Relaxed structures from a DFT study of NiSi (Pnma); MnP-type structure, axes b < a < c, in tension along [101]

They can include metastable forms, forms that only their symmetry keeps from distorting, and reference structures, such as a clean host or a free molecule. Many lattices were held, and may come from another functional.

The crystal (NiSi), relaxed in r2SCAN with its tensile strain held at 1% and its other strains free:
{"group": "P2_1/m", "cell": {"a": 5.139, "b": 3.315, "c": 5.605, "beta": 90.35}, "sites": [["Ni", "2e", 0.007, 0.75, 0.8109], ["Ni", "2e", 0.4927, 0.25, 0.3105], ["Si", "2e", 0.1791, 0.75, 0.4188], ["Si", "2e", 0.3204, 0.25, 0.9185]]}

The crystal (NiSi), relaxed in r2SCAN with its tensile strain held at 2.5% and its other strains free:
{"group": "P2_1/m", "cell": {"a": 5.186, "b": 3.267, "c": 5.669, "beta": 90.87}, "sites": [["Ni", "2e", 0.0057, 0.75, 0.8104], ["Ni", "2e", 0.4933, 0.25, 0.3095], ["Si", "2e", 0.1797, 0.75, 0.4225], ["Si", "2e", 0.3192, 0.25, 0.9216]]}

The crystal (NiSi), relaxed in r2SCAN with its tensile strain held at 5% and its other strains free:
{"group": "P2_1/m", "cell": {"a": 5.314, "b": 3.138, "c": 5.765, "beta": 91.31}, "sites": [["Ni", "2e", 0.0037, 0.75, 0.8108], ["Ni", "2e", 0.4933, 0.25, 0.3096], ["Si", "2e", 0.1808, 0.75, 0.4298], ["Si", "2e", 0.3181, 0.25, 0.9276]]}

The crystal (NiSi), relaxed in r2SCAN with its tensile strain held at 7.5% and its other strains free:
{"group": "P2_1/m", "cell": {"a": 5.427, "b": 3.032, "c": 5.839, "beta": 92.14}, "sites": [["Ni", "2e", 0.0012, 0.75, 0.8116], ["Ni", "2e", 0.4915, 0.25, 0.3097], ["Si", "2e", 0.1813, 0.75, 0.436], ["Si", "2e", 0.3173, 0.25, 0.9305]]}

The crystal (NiSi), relaxed in r2SCAN with its tensile strain held at 10% and its other strains free:
{"group": "P2_1/m", "cell": {"a": 5.544, "b": 2.939, "c": 5.88, "beta": 93.25}, "sites": [["Ni", "2e", 0.0027, 0.25, 0.1874], ["Ni", "2e", 0.4874, 0.25, 0.3099], ["Si", "2e", 0.1818, 0.75, 0.4427], ["Si", "2e", 0.3167, 0.25, 0.9304]]}

The crystal (NiSi), relaxed in r2SCAN with its tensile strain held at 12.5% and its other strains free:
{"group": "P2_1/m", "cell": {"a": 5.636, "b": 2.878, "c": 5.925, "beta": 94.57}, "sites": [["Ni", "2e", 0.0045, 0.25, 0.1872], ["Ni", "2e", 0.4842, 0.25, 0.3093], ["Si", "2e", 0.1823, 0.75, 0.4477], ["Si", "2e", 0.3162, 0.25, 0.9294]]}

The crystal (NiSi), relaxed in r2SCAN with its tensile strain held at 15% and its other strains free:
{"group": "P2_1/m", "cell": {"a": 5.712, "b": 2.833, "c": 5.976, "beta": 95.96}, "sites": [["Ni", "2e", 0.0053, 0.25, 0.1867], ["Ni", "2e", 0.4825, 0.25, 0.3085], ["Si", "2e", 0.1833, 0.75, 0.4504], ["Si", "2e", 0.3158, 0.25, 0.9283]]}

The crystal (NiSi), relaxed in r2SCAN with its tensile strain held at 17.5% and its other strains free:
{"group": "P2_1/m", "cell": {"a": 5.779, "b": 2.8, "c": 6.03, "beta": 97.4}, "sites": [["Ni", "2e", 0.0053, 0.25, 0.1863], ["Ni", "2e", 0.4812, 0.25, 0.3079], ["Si", "2e", 0.184, 0.75, 0.452], ["Si", "2e", 0.3158, 0.25, 0.9269]]}

The crystal (NiSi), relaxed in r2SCAN with its tensile strain held at 20% and its other strains free:
{"group": "P2_1/m", "cell": {"a": 5.846, "b": 2.768, "c": 6.09, "beta": 98.77}, "sites": [["Ni", "2e", 0.0196, 0.75, 0.1927], ["Ni", "2e", 0.496, 0.75, 0.3142], ["Si", "2e", 0.1839, 0.75, 0.5743], ["Si", "2e", 0.315, 0.25, 0.0474]]}

The crystal (NiSi), relaxed in r2SCAN with its tensile strain held at 22.5% and its other strains free:
{"group": "P2_1/m", "cell": {"a": 5.915, "b": 2.74, "c": 6.148, "beta": 100.13}, "sites": [["Ni", "2e", 0.0029, 0.25, 0.1854], ["Ni", "2e", 0.4797, 0.25, 0.3068], ["Si", "2e", 0.1862, 0.75, 0.4523], ["Si", "2e", 0.317, 0.25, 0.9235]]}

The crystal (NiSi), relaxed in r2SCAN with its tensile strain held at 25% and its other strains free:
{"group": "P2_1/m", "cell": {"a": 5.981, "b": 2.714, "c": 6.212, "beta": 101.45}, "sites": [["Ni", "2e", 0.0017, 0.25, 0.1847], ["Ni", "2e", 0.4794, 0.25, 0.3061], ["Si", "2e", 0.1879, 0.75, 0.4512], ["Si", "2e", 0.3178, 0.25, 0.9208]]}

The crystal (NiSi), relaxed in r2SCAN with its tensile strain held at 27.5% and its other strains free:
{"group": "P2_1/m", "cell": {"a": 6.048, "b": 2.694, "c": 6.276, "beta": 102.74}, "sites": [["Ni", "2e", 0.0003, 0.75, 0.8168], ["Ni", "2e", 0.4793, 0.25, 0.3057], ["Si", "2e", 0.1905, 0.75, 0.4475], ["Si", "2e", 0.3194, 0.25, 0.9175]]}

The crystal (NiSi), relaxed in r2SCAN with its tensile strain held at 30% and its other strains free:
{"group": "P2_1/m", "cell": {"a": 6.073, "b": 2.669, "c": 6.421, "beta": 103.54}, "sites": [["Ni", "2e", 0.0139, 0.25, 0.1716], ["Ni", "2e", 0.4895, 0.25, 0.3009], ["Si", "2e", 0.2046, 0.75, 0.4292], ["Si", "2e", 0.3113, 0.25, 0.9171]]}

The crystal (NiSi), relaxed in r2SCAN with its tensile strain held at 28.75% and its other strains free:
{"group": "P2_1/m", "cell": {"a": 6.045, "b": 2.681, "c": 6.364, "beta": 103.14}, "sites": [["Ni", "2e", 0.0146, 0.75, 0.6967], ["Ni", "2e", 0.4915, 0.75, 0.8248], ["Si", "2e", 0.1853, 0.75, 0.0823], ["Si", "2e", 0.3026, 0.25, 0.5636]]}

The crystal (NiSi), relaxed in r2SCAN with its tensile strain held at 28.12% and its other strains free:
{"group": "P2_1/m", "cell": {"a": 6.07, "b": 2.688, "c": 6.289, "beta": 103.03}, "sites": [["Ni", "2e", 0.0011, 0.75, 0.8181], ["Ni", "2e", 0.4795, 0.25, 0.306], ["Si", "2e", 0.192, 0.75, 0.4453], ["Si", "2e", 0.3198, 0.25, 0.9165]]}

The crystal (NiSi), relaxed in r2SCAN with its tensile strain held at 3.12% and its other strains free:
{"group": "P2_1/m", "cell": {"a": 5.206, "b": 3.249, "c": 5.691, "beta": 91.12}, "sites": [["Ni", "2e", 0.0052, 0.75, 0.8105], ["Ni", "2e", 0.4934, 0.25, 0.3093], ["Si", "2e", 0.1798, 0.75, 0.4239], ["Si", "2e", 0.3189, 0.25, 0.9226]]}

The crystal (NiSi), relaxed in r2SCAN with its tensile strain held at 4.37% and its other strains free:
{"group": "P2_1/m", "cell": {"a": 5.278, "b": 3.175, "c": 5.742, "beta": 91.22}, "sites": [["Ni", "2e", 0.0042, 0.75, 0.8107], ["Ni", "2e", 0.4936, 0.25, 0.3095], ["Si", "2e", 0.1804, 0.75, 0.4278], ["Si", "2e", 0.3183, 0.25, 0.9262]]}

The crystal (NiSi), relaxed in r2SCAN with its tensile strain held at 4.06% and its other strains free:
{"group": "P2_1/m", "cell": {"a": 5.261, "b": 3.193, "c": 5.729, "beta": 91.2}, "sites": [["Ni", "2e", 0.0044, 0.75, 0.8107], ["Ni", "2e", 0.4936, 0.25, 0.3095], ["Si", "2e", 0.1803, 0.75, 0.4268], ["Si", "2e", 0.3185, 0.25, 0.9253]]}

The crystal (NiSi), relaxed in r2SCAN with its tensile strain held at 3.75% and its other strains free:
{"group": "P2_1/m", "cell": {"a": 5.232, "b": 3.224, "c": 5.715, "beta": 91.3}, "sites": [["Ni", "2e", 0.0047, 0.75, 0.8106], ["Ni", "2e", 0.4935, 0.25, 0.3092], ["Si", "2e", 0.18, 0.75, 0.4254], ["Si", "2e", 0.3186, 0.25, 0.9239]]}

The crystal (NiSi), relaxed in PBEsol with its tensile strain held at 1% and its other strains free:
{"group": "P2_1/m", "cell": {"a": 5.135, "b": 3.328, "c": 5.558, "beta": 90.34}, "sites": [["Ni", "2e", 0.0086, 0.75, 0.3128], ["Ni", "2e", 0.4911, 0.25, 0.8123], ["Si", "2e", 0.1792, 0.75, 0.9157], ["Si", "2e", 0.3204, 0.25, 0.4154]]}

The crystal (NiSi), relaxed in PBEsol with its tensile strain held at 2.5% and its other strains free:
{"group": "P2_1/m", "cell": {"a": 5.186, "b": 3.276, "c": 5.62, "beta": 90.81}, "sites": [["Ni", "2e", 0.0073, 0.75, 0.8124], ["Ni", "2e", 0.4917, 0.25, 0.3114], ["Si", "2e", 0.1799, 0.75, 0.4197], ["Si", "2e", 0.3191, 0.25, 0.9188]]}

The crystal (NiSi), relaxed in PBEsol with its tensile strain held at 5% and its other strains free:
{"group": "P2_1/m", "cell": {"a": 5.322, "b": 3.134, "c": 5.724, "beta": 91.08}, "sites": [["Ni", "2e", 0.0078, 0.75, 0.1889], ["Ni", "2e", 0.495, 0.25, 0.6877], ["Si", "2e", 0.1824, 0.75, 0.5737], ["Si", "2e", 0.3186, 0.25, 0.0716]]}

The crystal (NiSi), relaxed in PBEsol with its tensile strain held at 7.5% and its other strains free:
{"group": "P2_1/m", "cell": {"a": 5.445, "b": 3.022, "c": 5.794, "beta": 91.84}, "sites": [["Ni", "2e", 0.01, 0.75, 0.6889], ["Ni", "2e", 0.4982, 0.25, 0.1871], ["Si", "2e", 0.1834, 0.75, 0.0705], ["Si", "2e", 0.3178, 0.25, 0.5643]]}

The crystal (NiSi), relaxed in PBEsol with its tensile strain held at 3.12% and its other strains free:
{"group": "P2_1/m", "cell": {"a": 5.209, "b": 3.254, "c": 5.643, "beta": 91.03}, "sites": [["Ni", "2e", 0.0083, 0.75, 0.6888], ["Ni", "2e", 0.4932, 0.25, 0.1876], ["Si", "2e", 0.1813, 0.75, 0.0799], ["Si", "2e", 0.3199, 0.25, 0.5787]]}

The crystal (NiSi), relaxed in PBEsol with its tensile strain held at 4.37% and its other strains free:
{"group": "P2_1/m", "cell": {"a": 5.289, "b": 3.17, "c": 5.698, "beta": 91.01}, "sites": [["Ni", "2e", 0.0056, 0.75, 0.8124], ["Ni", "2e", 0.4922, 0.25, 0.3112], ["Si", "2e", 0.1811, 0.75, 0.4262], ["Si", "2e", 0.3179, 0.25, 0.9245]]}

The crystal (NiSi), relaxed in PBEsol with its tensile strain held at 4.06% and its other strains free:
{"group": "P2_1/m", "cell": {"a": 5.267, "b": 3.195, "c": 5.683, "beta": 91.05}, "sites": [["Ni", "2e", 0.008, 0.75, 0.6888], ["Ni", "2e", 0.4942, 0.25, 0.1876], ["Si", "2e", 0.1819, 0.75, 0.0768], ["Si", "2e", 0.3192, 0.25, 0.5751]]}

The crystal (NiSi), relaxed in PBEsol with its tensile strain held at 3.75% and its other strains free:
{"group": "P2_1/m", "cell": {"a": 5.237, "b": 3.228, "c": 5.667, "beta": 91.19}, "sites": [["Ni", "2e", 0.0082, 0.75, 0.689], ["Ni", "2e", 0.4938, 0.25, 0.1876], ["Si", "2e", 0.1817, 0.75, 0.0785], ["Si", "2e", 0.3196, 0.25, 0.5769]]}

The crystal (NiSi), relaxed in RPBE with its tensile strain held at 1% and its other strains free:
{"group": "P2_1/m", "cell": {"a": 5.246, "b": 3.341, "c": 5.711, "beta": 90.35}, "sites": [["Ni", "2e", 0.0073, 0.75, 0.6892], ["Ni", "2e", 0.493, 0.25, 0.1888], ["Si", "2e", 0.1794, 0.75, 0.0802], ["Si", "2e", 0.321, 0.25, 0.5799]]}

The crystal (NiSi), relaxed in RPBE with its tensile strain held at 2.5% and its other strains free:
{"group": "P2_1/m", "cell": {"a": 5.296, "b": 3.291, "c": 5.771, "beta": 90.89}, "sites": [["Ni", "2e", 0.0058, 0.75, 0.811], ["Ni", "2e", 0.493, 0.25, 0.31], ["Si", "2e", 0.1794, 0.75, 0.4238], ["Si", "2e", 0.3196, 0.25, 0.9228]]}

The crystal (NiSi), relaxed in RPBE with its tensile strain held at 5% and its other strains free:
{"group": "P2_1/m", "cell": {"a": 5.431, "b": 3.151, "c": 5.876, "beta": 91.23}, "sites": [["Ni", "2e", 0.0039, 0.75, 0.8108], ["Ni", "2e", 0.4933, 0.25, 0.3097], ["Si", "2e", 0.1809, 0.75, 0.4317], ["Si", "2e", 0.318, 0.25, 0.9293]]}

The crystal (NiSi), relaxed in RPBE with its tensile strain held at 7.5% and its other strains free:
{"group": "P2_1/m", "cell": {"a": 5.545, "b": 3.05, "c": 5.94, "beta": 92.18}, "sites": [["Ni", "2e", 0.0006, 0.75, 0.8116], ["Ni", "2e", 0.4908, 0.25, 0.3095], ["Si", "2e", 0.1815, 0.75, 0.4382], ["Si", "2e", 0.3172, 0.25, 0.9313]]}

The crystal (NiSi), relaxed in RPBE with its tensile strain held at 3.75% and its other strains free:
{"group": "P2_1/m", "cell": {"a": 5.378, "b": 3.203, "c": 5.829, "beta": 90.86}, "sites": [["Ni", "2e", 0.0048, 0.75, 0.3109], ["Ni", "2e", 0.4936, 0.25, 0.81], ["Si", "2e", 0.1804, 0.75, 0.9285], ["Si", "2e", 0.3187, 0.25, 0.4271]]}

The crystal (NiSi), relaxed in RPBE with its tensile strain held at 1.75% and its other strains free:
{"group": "P2_1/m", "cell": {"a": 5.27, "b": 3.317, "c": 5.742, "beta": 90.63}, "sites": [["Ni", "2e", 0.0063, 0.75, 0.811], ["Ni", "2e", 0.4929, 0.25, 0.3104], ["Si", "2e", 0.1792, 0.75, 0.4219], ["Si", "2e", 0.32, 0.25, 0.9212]]}

The crystal (NiSi), relaxed in RPBE with its tensile strain held at 2.13% and its other strains free:
{"group": "P2_1/m", "cell": {"a": 5.282, "b": 3.305, "c": 5.757, "beta": 90.78}, "sites": [["Ni", "2e", 0.0061, 0.75, 0.811], ["Ni", "2e", 0.493, 0.25, 0.3102], ["Si", "2e", 0.1793, 0.75, 0.4228], ["Si", "2e", 0.3198, 0.25, 0.922]]}

The crystal (NiSi), relaxed in RPBE with its tensile strain held at 3.12% and its other strains free:
{"group": "P2_1/m", "cell": {"a": 5.341, "b": 3.242, "c": 5.802, "beta": 90.82}, "sites": [["Ni", "2e", 0.0053, 0.75, 0.8109], ["Ni", "2e", 0.4934, 0.25, 0.3101], ["Si", "2e", 0.18, 0.75, 0.4264], ["Si", "2e", 0.3191, 0.25, 0.9252]]}

The crystal (NiSi), relaxed in RPBE with its tensile strain held at 2.81% and its other strains free:
{"group": "P2_1/m", "cell": {"a": 5.314, "b": 3.272, "c": 5.785, "beta": 90.91}, "sites": [["Ni", "2e", 0.0057, 0.75, 0.811], ["Ni", "2e", 0.4933, 0.25, 0.31], ["Si", "2e", 0.1796, 0.75, 0.4249], ["Si", "2e", 0.3193, 0.25, 0.9238]]}
